Relaxed surfaces of CaAl2O4 (P21/c)

Miller indices refer to the conventional cell with roughly a = 7.9 Å, b = 8.6 Å, c = 10.3 Å, beta = 95.0°. A slab's termination, or an adsorbate's site, needn't be the most stable one. Unless it was free, the lattice is the bulk crystal's, which may come from another functional.

A (100) slab (32 Al, 16 Ca and 64 O atoms), relaxed in r2SCAN with the first 52 atoms held:
112
Lattice="8.604 0 0 0 10.2734 0 0 0 30.8464" pbc="T T F"
Ca 6.378 2.922 11.745
Ca 6.528 8.059 11.745
O 3.731 1.441 12.659
O 0.571 6.578 12.659
Al 7.764 0.304 13.019
Al 5.142 5.44 13.019
Al 3.371 3.11 13.104
Al 0.931 8.246 13.104
O 0.647 1.243 13.174
O 3.655 6.38 13.174
O 7.934 3.902 13.28
O 4.972 9.038 13.28
Al 4.81 0.474 13.64
O 6.404 1.259 13.604
Al 8.096 5.611 13.64
O 6.502 6.396 13.604
O 4.865 3.845 13.726
O 8.041 8.982 13.726
Al 0.481 2.798 14.01
Al 3.821 7.935 14.01
O 2.085 3.459 14.23
O 2.217 8.596 14.23
O 4.168 0.726 15.255
O 0.134 5.863 15.255
Ca 1.844 0.278 15.43
Ca 6.146 2.787 15.416
Ca 2.458 5.415 15.43
Ca 6.76 7.924 15.416
O 8.47 2.34 15.591
O 4.436 7.476 15.591
O 6.519 4.743 16.616
O 6.388 9.88 16.616
Al 4.783 0.267 16.836
Al 8.123 5.404 16.836
O 3.739 4.357 17.12
O 0.563 9.494 17.12
O 2.102 1.807 17.242
Al 0.508 2.592 17.206
O 2.2 6.943 17.242
Al 3.794 7.729 17.206
O 0.67 4.301 17.566
O 3.632 9.437 17.566
O 4.949 1.823 17.672
Al 5.233 5.093 17.742
O 7.957 6.96 17.672
Al 7.673 10.229 17.742
Al 3.462 2.762 17.827
Al 0.84 7.899 17.827
O 8.033 1.625 18.187
O 4.873 6.762 18.187
Ca 2.076 0.144 19.101
Ca 2.226 5.28 19.101
O 0.188 2.604 7.61
Ca 1.749 0.868 7.681
Ca 6.63 2.858 8.095
O 3.716 10.024 8.087
O 6.426 0.588 8.618
O 6.597 5.156 8.721
Al 4.791 0.643 9.24
Al 0.656 3.127 9.204
O 3.73 4.936 9.248
O 0.563 10.115 9.246
O 2.201 2.306 9.422
Al 8.001 5.849 9.402
O 2.269 7.744 9.375
Al 3.774 8.624 9.353
O 4.904 2.377 9.711
O 0.709 4.816 9.671
Al 5.195 5.736 9.679
Al 7.686 0.617 9.805
O 5.032 7.461 9.767
O 8.08 7.45 9.942
Al 3.491 3.386 9.955
Al 0.852 8.534 9.962
O 7.95 2.364 10.141
O 4.115 9.929 10.525
Ca 2.285 5.96 11.071
Ca 2.178 0.713 11.3
O 5.688 5.198 11.331
O 7.26 10.239 11.362
O 2.974 3.809 11.572
O 1.309 8.96 11.589
O 5.63 4.393 19.274
O 7.295 9.516 19.257
O 2.916 3.005 19.516
Ca 6.426 7.489 19.546
O 1.344 8.237 19.485
Ca 6.319 2.243 19.775
O 4.489 8.547 20.321
O 0.654 5.839 20.705
O 0.524 0.752 20.904
Al 5.113 4.817 20.891
Al 7.752 9.942 20.885
Al 0.918 7.585 21.041
O 3.572 0.741 21.079
O 3.7 5.825 21.136
Al 3.409 2.467 21.167
O 7.895 3.386 21.175
Al 0.603 2.353 21.445
O 6.403 5.896 21.424
O 6.335 0.458 21.472
Al 4.83 9.852 21.493
O 4.874 3.267 21.598
Al 7.948 5.075 21.643
Al 3.813 7.559 21.606
O 8.041 8.361 21.601
O 2.007 3.046 22.125
O 2.178 7.614 22.228
Ca 1.974 5.344 22.752
O 4.888 8.452 22.76
O 8.416 5.598 23.237
Ca 6.855 7.334 23.166

A (100) slab (32 Al, 16 Ca and 64 O atoms), relaxed in r2SCAN with the first 56 atoms held:
112
Lattice="8.604 0 0 0 10.2734 0 0 0 31.1674" pbc="T T F"
O 2.944 3.81 11.721
O 1.358 8.947 11.721
Ca 6.378 2.922 11.905
Ca 6.528 8.059 11.905
O 3.731 1.441 12.82
O 0.571 6.578 12.82
Al 7.764 0.304 13.18
Al 5.142 5.44 13.18
O 0.647 1.243 13.335
Al 3.371 3.11 13.264
O 3.655 6.38 13.335
Al 0.931 8.246 13.264
O 7.934 3.902 13.441
O 4.972 9.038 13.441
Al 4.81 0.474 13.801
O 6.404 1.259 13.765
Al 8.096 5.611 13.801
O 6.502 6.396 13.765
O 4.865 3.845 13.887
O 8.041 8.982 13.887
Al 0.481 2.798 14.171
Al 3.821 7.935 14.171
O 2.085 3.459 14.391
O 2.217 8.596 14.391
O 4.168 0.726 15.416
O 0.134 5.863 15.416
Ca 1.844 0.278 15.591
Ca 6.146 2.787 15.576
Ca 2.458 5.415 15.591
Ca 6.76 7.924 15.576
O 8.47 2.34 15.751
O 4.436 7.476 15.751
O 6.519 4.743 16.776
O 6.388 9.88 16.776
Al 4.783 0.267 16.996
Al 8.123 5.404 16.996
O 3.739 4.357 17.281
O 0.563 9.494 17.281
O 2.102 1.807 17.402
Al 0.508 2.592 17.367
O 2.2 6.943 17.402
Al 3.794 7.729 17.367
O 0.67 4.301 17.726
O 3.632 9.437 17.726
O 4.949 1.823 17.833
O 7.957 6.96 17.833
Al 5.233 5.093 17.903
Al 7.673 10.229 17.903
Al 3.462 2.762 17.987
Al 0.84 7.899 17.987
O 8.033 1.625 18.348
O 4.873 6.762 18.348
Ca 2.076 0.144 19.262
Ca 2.226 5.28 19.262
O 5.66 4.392 19.446
O 7.246 9.529 19.446
O 4.025 1.635 7.57
Ca 1.849 1.31 7.72
O 0.034 2.794 7.801
Ca 6.415 2.924 8.004
O 6.392 0.641 8.763
O 6.496 5.282 8.842
Al 4.713 1.019 9.023
Al 0.507 3.215 9.418
O 0.569 10.198 9.382
O 3.663 5.04 9.473
Al 7.915 5.942 9.52
O 2.157 7.682 9.495
O 2.088 2.463 9.622
Al 3.646 8.433 9.783
O 3.683 10.12 9.835
Al 7.648 0.652 9.942
O 0.571 4.895 9.904
Al 5.164 5.723 9.928
O 4.945 2.501 10.038
Al 3.468 3.438 10.092
O 7.996 7.546 10.065
Al 0.79 8.609 10.087
O 4.963 7.466 10.22
O 7.973 2.336 10.425
Ca 2.169 5.889 11.271
Ca 2.034 0.866 11.378
O 5.729 5.189 11.519
O 7.265 10.203 11.515
O 2.875 3.013 19.649
O 1.339 8.273 19.653
Ca 6.57 7.336 19.79
Ca 6.435 2.314 19.897
O 0.632 5.867 20.743
O 3.641 0.736 20.947
O 0.608 0.656 21.102
Al 5.136 4.765 21.075
O 3.659 5.702 21.129
Al 7.814 9.867 21.081
Al 3.44 2.479 21.239
Al 0.956 7.55 21.225
O 8.033 3.307 21.263
O 4.921 8.355 21.332
Al 4.958 10.042 21.384
O 6.516 5.739 21.545
Al 0.689 2.261 21.647
O 6.447 0.521 21.673
O 4.941 3.163 21.695
Al 8.097 4.988 21.75
O 8.035 8.278 21.786
Al 3.891 7.184 22.144
O 2.108 2.92 22.326
O 2.212 7.561 22.404
Ca 2.189 5.278 23.164
O 8.57 5.409 23.366
Ca 6.755 6.892 23.448
O 4.579 6.567 23.597

A (10-1) slab (32 Al, 16 Ca and 64 O atoms), relaxed in r2SCAN with the first 44 atoms held:
112
Lattice="8.604 0 0 0 12.4233 0 0 0 28.3126" pbc="T T F"
Ca 2.458 11.728 11.691
Al 0.84 2.746 11.959
O 7.246 4.932 12.047
O 2.085 9.456 12.01
O 2.2 1.637 12.116
O 3.731 6.899 12.083
Al 0.481 8.806 12.261
O 7.957 1.923 12.438
O 0.647 7.074 12.606
Al 8.123 0.191 12.782
O 6.404 7.361 12.928
O 4.873 2.098 12.961
O 1.358 4.066 12.997
O 6.519 11.965 13.033
Al 7.764 6.251 13.084
Ca 6.146 9.692 13.352
Al 4.81 6.778 13.455
Al 5.233 0.528 13.68
Ca 6.528 3.498 13.704
O 3.739 11.988 13.668
O 8.47 9.458 13.772
O 0.67 12.228 14.048
O 4.972 5.231 14.265
O 4.168 8 14.54
Ca 2.226 1.537 14.609
Al 0.931 4.507 14.633
O 8.041 5.471 14.644
Al 0.508 10.681 14.858
Ca 1.844 7.766 14.96
Al 3.462 11.207 15.228
O 5.66 0.97 15.316
O 2.217 5.494 15.279
O 0.571 2.937 15.352
O 2.102 10.098 15.385
Al 3.821 4.844 15.53
O 4.949 10.384 15.707
O 3.655 3.112 15.875
Al 4.783 8.652 16.051
O 6.502 3.398 16.197
O 8.033 10.559 16.23
O 2.944 0.103 16.266
O 6.388 8.002 16.302
Al 5.142 2.289 16.353
Ca 6.76 5.73 16.621
Ca 2.02 9.862 7.656
O 1.89 5.846 7.908
O 3.716 8.408 8.043
O 0.431 8.365 8.191
O 3.997 2.292 8.441
Al 3.301 6.718 8.503
O 4.061 11.253 8.482
Ca 1.503 2.649 8.652
O 6.385 9.212 8.734
O 0.33 10.865 8.699
Al 0.766 6.807 8.837
O 8.253 1.332 8.857
Al 4.738 9.649 8.897
Al 3.819 0.555 9.022
O 4.533 5.586 8.974
Al 8.031 9.446 9.169
Al 4.639 3.825 9.3
O 2.122 0.498 9.376
Al 0.469 12.387 9.482
O 7.992 6.068 9.602
O 6.317 3.568 9.776
O 2.221 7.254 9.983
Ca 6.718 1.467 10.385
Al 7.633 4.544 10.378
Ca 6.202 7.413 10.386
O 0.57 3.634 10.453
O 4.482 9.151 10.606
O 4.499 0.75 10.655
O 3.608 3.632 10.745
O 7.984 8.976 10.897
Al 3.098 8.274 11.192
O 0.138 12.1 11.208
Ca 2.235 5.367 11.399
Al 3.801 2.122 11.582
Al 8.103 2.913 16.731
Ca 6.537 12.091 16.914
O 4.44 5.358 17.105
Al 7.4 9.184 17.12
O 3.682 8.483 17.416
O 7.91 1.403 17.567
O 0.197 4.285 17.658
O 0.18 8.307 17.706
Al 3.331 0.492 17.934
O 4.872 1.401 17.859
Ca 2.416 3.568 17.927
Ca 1.9 10.045 17.926
O 6.523 10.204 18.33
O 2.015 1.467 18.536
O 3.69 11.39 18.71
Al 4.771 5.072 18.831
O 6.424 4.537 18.936
Al 0.337 1.211 19.012
Al 3.729 8.012 19.143
Al 8.121 4.48 19.291
O 0.231 11.872 19.338
Al 0.436 7.809 19.416
O 3.951 3.703 19.455
Al 5.068 10.651 19.476
O 4.632 6.594 19.613
O 2.083 8.246 19.579
Ca 5.805 2.386 19.661
O 8.363 6.206 19.831
Al 7.604 10.74 19.809
O 8.299 2.743 19.872
O 4.733 9.093 20.122
O 8.018 9.051 20.269
O 6.192 11.612 20.405
Ca 6.322 7.596 20.657

A (010) slab (32 Al, 16 Ca and 64 O atoms), relaxed in r2SCAN with the first 56 atoms held:
112
Lattice="7.9361 0 0 0.8936 10.2344 0 0 0 31.7424" pbc="T T F"
Ca 4.755 8.925 11.812
Ca 8.423 8.74 12.045
O 3.282 5.86 12.054
O 6.426 7.245 12.07
O 2.836 0.743 12.185
O 5.98 2.128 12.169
Ca 7.977 3.622 12.194
Ca 4.308 3.808 12.427
O 0.592 5.743 12.913
Al 2.191 6.307 13.34
Al 6.926 6.242 13.431
O 1.976 3.043 13.623
O 6.979 9.849 13.601
O 6.083 4.715 13.708
O 1.893 8.008 13.699
Al 5.875 1.349 13.762
Al 2.674 1.421 13.79
O 4.541 8.494 14.136
O 4.288 1.74 14.405
O 6.937 2.227 14.842
O 2.746 5.52 14.833
Al 6.156 8.814 14.751
Al 2.954 8.886 14.779
O 1.851 0.385 14.94
O 6.854 7.191 14.918
Al 1.904 3.992 15.11
Al 6.639 3.928 15.201
O 8.237 4.491 15.628
Ca 4.522 6.427 16.114
Ca 0.853 6.612 16.347
O 2.85 8.107 16.372
O 5.994 9.491 16.356
Ca 0.406 1.495 16.496
O 2.403 2.99 16.471
O 5.547 4.374 16.487
Ca 4.075 1.31 16.729
O 8.684 9.608 17.215
Al 7.086 9.045 17.642
Al 2.351 9.109 17.733
O 6.407 2.074 17.925
O 2.298 5.502 17.903
O 2.3 0.402 18.01
O 7.384 7.344 18.001
Al 5.709 3.696 18.092
Al 2.507 3.769 18.064
O 4.735 6.857 18.438
O 4.095 3.377 18.707
O 1.446 2.891 19.144
Al 3.121 6.538 19.053
Al 6.322 6.466 19.081
O 6.53 9.832 19.135
O 6.532 4.732 19.242
O 2.423 8.16 19.22
Al 6.479 1.125 19.412
Al 1.744 1.19 19.503
O 0.146 0.626 19.93
Ca 4.748 7.165 7.763
O 5.704 9.235 7.75
O 2.438 2.693 7.898
O 2.541 7.651 7.895
O 6.247 5.126 8.097
Ca 0.62 6.173 8.142
Ca 0.544 1.624 8.274
Ca 4.055 1.057 8.473
O 8.576 9.717 8.485
Al 6.984 9.114 8.908
Al 2.129 8.904 9.028
O 6.533 2.26 9.269
Al 5.877 3.944 9.347
O 2.178 0.173 9.417
Al 2.607 3.617 9.373
O 2.156 5.305 9.46
O 7.312 7.466 9.452
O 4.257 3.45 9.923
O 4.644 6.991 9.991
O 6.345 10.069 10.314
Al 3.003 6.506 10.446
O 1.518 2.739 10.484
Al 6.263 6.487 10.491
O 2.176 8.069 10.613
Al 6.439 1.231 10.737
O 6.543 4.779 10.769
Al 1.703 1.047 10.91
O 0.061 0.601 11.264
Ca 4.707 8.983 20.268
O 3.315 5.918 20.638
Ca 8.401 8.759 20.599
Ca 7.9 3.546 20.705
O 6.005 2.129 20.763
O 6.586 7.1 20.764
O 2.686 0.612 20.859
Ca 4.331 3.898 21.278
O 0.773 5.486 21.914
Al 2.374 6.322 22.031
O 6.744 9.856 22.074
O 1.561 2.936 22.242
Al 7.072 6.102 22.229
O 1.845 7.987 22.233
Al 5.67 1.365 22.356
Al 2.513 1.488 22.441
O 6.275 4.536 22.462
O 4.456 8.424 22.625
O 4.116 2.067 22.675
Al 6.119 8.536 22.95
Al 2.921 9.054 22.999
O 2.998 5.246 23.24
Al 1.546 4.323 23.312
O 6.968 7.227 23.52
O 1.86 0.358 23.576
O 6.659 1.92 23.64
Al 6.9 3.559 23.8
O 8.258 4.264 24.499

A (110) slab (32 Al, 16 Ca and 64 O atoms), relaxed in r2SCAN with the first 48 atoms held:
112
Lattice="10.2734 0 0 -0.6903 11.6848 0 0 0 26.5976" pbc="T T F"
O 3.902 0.732 11.268
O 4.357 6.419 11.257
Al 7.729 6.437 11.357
O 8.256 9.76 11.373
O 9.437 6.799 11.513
Al 5.611 0.856 11.642
Ca 2.787 3.494 11.63
Al 2.762 7.101 11.59
Ca 0.144 8.984 11.591
O 8.982 0.954 11.668
Ca 5.28 8.874 11.692
O 5.887 11.082 11.65
Al 0.267 5.458 11.754
Ca 7.924 3.041 12.046
O 0.553 11.375 12.081
Al 7.556 11.118 12.221
O 3.12 8.592 12.447
O 1.823 5.901 12.482
Al 2.798 0.378 12.584
O 9.88 4.127 12.677
Al 5.093 5.74 12.726
O 4.743 4.031 12.766
O 6.762 6.305 12.81
O 5.863 1.476 13.266
O 2.34 1.901 13.332
O 0.751 8.756 13.788
O 2.769 11.03 13.832
Al 2.419 9.321 13.872
O 7.906 10.934 13.92
Al 5.404 2.998 14.014
O 5.689 9.16 14.116
O 4.392 6.47 14.151
Al -0.044 3.943 14.377
O 6.96 3.687 14.517
Ca 0.278 0.336 14.551
Al 7.245 9.603 14.844
O 9.494 2.422 14.929
O 1.625 3.979 14.947
Ca 2.232 6.188 14.906
Al 2.592 2.52 14.956
Ca 7.368 6.078 15.007
Al 4.75 7.961 15.008
Ca 4.725 11.568 14.968
O 8.348 8.263 15.085
O 9.529 5.301 15.224
Al -0.216 8.625 15.241
O 4.301 2.645 15.33
O 3.155 8.643 15.34
O 1.304 9.056 7.79
O 1.628 3.172 8.046
O 3.606 5.663 8.173
O 8.762 5.652 8.233
O 6.511 3.626 8.336
Al 2.991 4.141 8.396
O 5.344 0.666 8.579
Ca 0.209 6.848 8.617
Al 0.175 10.104 8.732
O 6.79 10.345 8.938
Al 5.122 10.717 8.935
Al 8.025 4.319 8.968
Al 5.574 2.432 9.142
O 9.333 8.825 9.131
Ca 2.857 0.938 9.225
Ca 8.219 0.901 9.208
Ca 5.502 5.971 9.189
Al 2.415 9.054 9.182
O -0.671 11.636 9.225
O 9.106 2.938 9.308
O 4.134 9.391 9.302
O 3.95 3.062 9.425
Al 0.535 3.26 9.419
Al 7.771 9.116 9.806
O 1.562 10.481 9.803
O 0.939 4.77 10.229
O 1.861 7.716 10.208
O 6.873 7.671 10.304
O 1.26 2.033 10.515
O 6.468 1.953 10.573
O 7.429 4.872 10.594
Al 0.316 0.604 10.918
Al 7.886 2.773 15.68
O 1.734 1.424 16.025
O 0.083 10.189 16.004
O 6.942 1.344 16.083
O 0.639 7.391 16.294
O 5.651 7.346 16.39
O 6.573 10.292 16.368
O 5.95 4.581 16.795
Al -0.259 5.945 16.791
Al 7.667 0.116 17.178
O 4.252 0.315 17.172
O 9.369 0.438 17.289
O 3.378 5.67 17.296
Ca 5.345 2.438 17.373
Ca -0.016 2.475 17.389
O 8.183 3.426 17.373
Al 5.097 6.007 17.416
Ca 2.01 9.09 17.409
Al 2.629 0.944 17.455
O 8.452 6.236 17.467
Al -0.513 10.742 17.63
Al 2.39 4.344 17.663
O 0.722 4.717 17.66
Al 7.337 4.957 17.865
O 2.858 2.71 18.018
Ca 7.303 8.213 17.98
Al 4.521 10.92 18.202
O 1.001 11.436 18.261
O 3.907 9.398 18.424
O 9.024 9.409 18.365
O 6.574 0.205 18.551
O 6.208 6.005 18.807
